Relaxed structures: Cu2Al

In Cu2Al, every Al atom was replaced by Ti, Ni or Pt. Each began in the structure of Cu2Al, and the atoms and the lattice relaxed within its symmetry.

Cu2Al (Cmcm), relaxed in BEEF-vdW (VASP):
{"group": "Cmcm", "cell": {"a": 8.027, "b": 4.504, "c": 4.309}, "sites": [["Al", "4c", 0, 0.3054, 0.25], ["Cu", "8g", 0.1665, 0.1866, 0.75]]}

Cu2Al (Cmcm), relaxed in AM05 (VASP):
{"group": "Cmcm", "cell": {"a": 7.895, "b": 4.403, "c": 4.237}, "sites": [["Al", "4c", 0, 0.3008, 0.25], ["Cu", "8g", 0.1678, 0.1882, 0.75]]}

Cu2Al (Cmcm), relaxed in r2SCAN+SOC (our DFT code):
{"group": "Cmcm", "cell": {"a": 7.947, "b": 4.38, "c": 4.245}, "sites": [["Al", "4c", 0, 0.2972, 0.25], ["Cu", "8g", 0.1675, 0.1929, 0.75]]}

Cu2Al (Cmcm), relaxed in HSE06 (our DFT code):
{"group": "Cmcm", "cell": {"a": 8.005, "b": 4.454, "c": 4.273}, "sites": [["Al", "4c", 0, 0.3004, 0.25], ["Cu", "8g", 0.1664, 0.1902, 0.75]]}

Cu2Ti (Cmcm), relaxed in BEEF-vdW (VASP):
{"group": "Cmcm", "cell": {"a": 8.046, "b": 4.588, "c": 4.444}, "sites": [["Cu", "8g", 0.172, 0.1931, 0.75], ["Ti", "4c", 0, 0.2894, 0.25]]}

Cu2Ti (Cmcm), relaxed in AM05 (VASP):
{"group": "Cmcm", "cell": {"a": 7.872, "b": 4.514, "c": 4.345}, "sites": [["Cu", "8g", 0.1728, 0.1875, 0.75], ["Ti", "4c", 0, 0.2915, 0.25]]}

Cu2Ni (Cmcm), relaxed in BEEF-vdW (VASP):
{"group": "Cmcm", "cell": {"a": 7.654, "b": 4.417, "c": 4.191}, "sites": [["Cu", "8g", 0.1649, 0.1671, 0.75], ["Ni", "4c", 0, 0.3389, 0.25]]}

Cu2Ni (Cmcm), relaxed in r2SCAN+SOC (our DFT code):
{"group": "Cmcm", "cell": {"a": 7.484, "b": 4.322, "c": 4.102}, "sites": [["Cu", "8g", 0.1651, 0.1665, 0.25], ["Ni", "4c", 0, 0.3391, 0.75]]}

Cu2Pt (Cmcm), relaxed in r2SCAN (our DFT code):
{"group": "Cmcm", "cell": {"a": 7.889, "b": 4.515, "c": 4.346}, "sites": [["Cu", "8g", 0.1681, 0.1723, 0.75], ["Pt", "4c", 0, 0.3209, 0.25]]}

Cu2Pt (Cmcm), relaxed in PBEsol (our DFT code):
{"group": "Cmcm", "cell": {"a": 7.857, "b": 4.494, "c": 4.32}, "sites": [["Cu", "8g", 0.1682, 0.1716, 0.75], ["Pt", "4c", 0, 0.322, 0.25]]}

Cu2Pt (Cmcm), relaxed in BEEF-vdW (VASP):
{"group": "Cmcm", "cell": {"a": 8.044, "b": 4.603, "c": 4.423}, "sites": [["Cu", "8g", 0.1678, 0.1718, 0.75], ["Pt", "4c", 0, 0.3218, 0.25]]}

Cu2Pt (Cmcm), relaxed in AM05 (VASP):
{"group": "Cmcm", "cell": {"a": 7.851, "b": 4.493, "c": 4.314}, "sites": [["Cu", "8g", 0.168, 0.171, 0.75], ["Pt", "4c", 0, 0.3228, 0.25]]}

Cu2Pt (Cmcm), relaxed in r2SCAN+SOC (our DFT code):
{"group": "Cmcm", "cell": {"a": 7.867, "b": 4.524, "c": 4.345}, "sites": [["Cu", "8g", 0.1677, 0.1705, 0.75], ["Pt", "4c", 0, 0.323, 0.25]]}

Cu2Pt (Cmcm), relaxed in HSE06 (our DFT code):
{"group": "Cmcm", "cell": {"a": 7.926, "b": 4.561, "c": 4.373}, "sites": [["Cu", "8g", 0.1666, 0.1684, 0.75], ["Pt", "4c", 0, 0.3262, 0.25]]}

Cu2Ni (Cmcm), held on the lattice of Cu2Al, relaxed in r2SCAN (our DFT code):
{"group": "Cmcm", "cell": {"a": 7.957, "b": 4.375, "c": 4.245}, "sites": [["Cu", "8g", 0.164, 0.1739, 0.75], ["Ni", "4c", 0, 0.3335, 0.25]]}

Cu2Ni (Cmcm), held on the lattice of Cu2Al, relaxed in PBEsol (our DFT code):
{"group": "Cmcm", "cell": {"a": 7.863, "b": 4.409, "c": 4.237}, "sites": [["Cu", "8g", 0.1642, 0.1707, 0.75], ["Ni", "4c", 0, 0.337, 0.25]]}

Cu2Ni (Cmcm), held on the lattice of Cu2Al, relaxed in BEEF-vdW (VASP):
{"group": "Cmcm", "cell": {"a": 8.032, "b": 4.502, "c": 4.309}, "sites": [["Cu", "8g", 0.1639, 0.1714, 0.75], ["Ni", "4c", 0, 0.337, 0.25]]}

Cu2Ni (Cmcm), held on the lattice of Cu2Al, relaxed in AM05 (VASP):
{"group": "Cmcm", "cell": {"a": 7.895, "b": 4.402, "c": 4.237}, "sites": [["Cu", "8g", 0.1641, 0.172, 0.75], ["Ni", "4c", 0, 0.3356, 0.25]]}

Cu2Ni (Cmcm), held on the lattice of Cu2Al, relaxed in r2SCAN+SOC (our DFT code):
{"group": "Cmcm", "cell": {"a": 7.958, "b": 4.374, "c": 4.245}, "sites": [["Cu", "8g", 0.164, 0.1741, 0.75], ["Ni", "4c", 0, 0.3331, 0.25]]}

Cu2Ni (Cmcm), held on the lattice of Cu2Al, relaxed in HSE06 (our DFT code):
{"group": "Cmcm", "cell": {"a": 8.005, "b": 4.453, "c": 4.274}, "sites": [["Cu", "8g", 0.1631, 0.1722, 0.75], ["Ni", "4c", 0, 0.3364, 0.25]]}
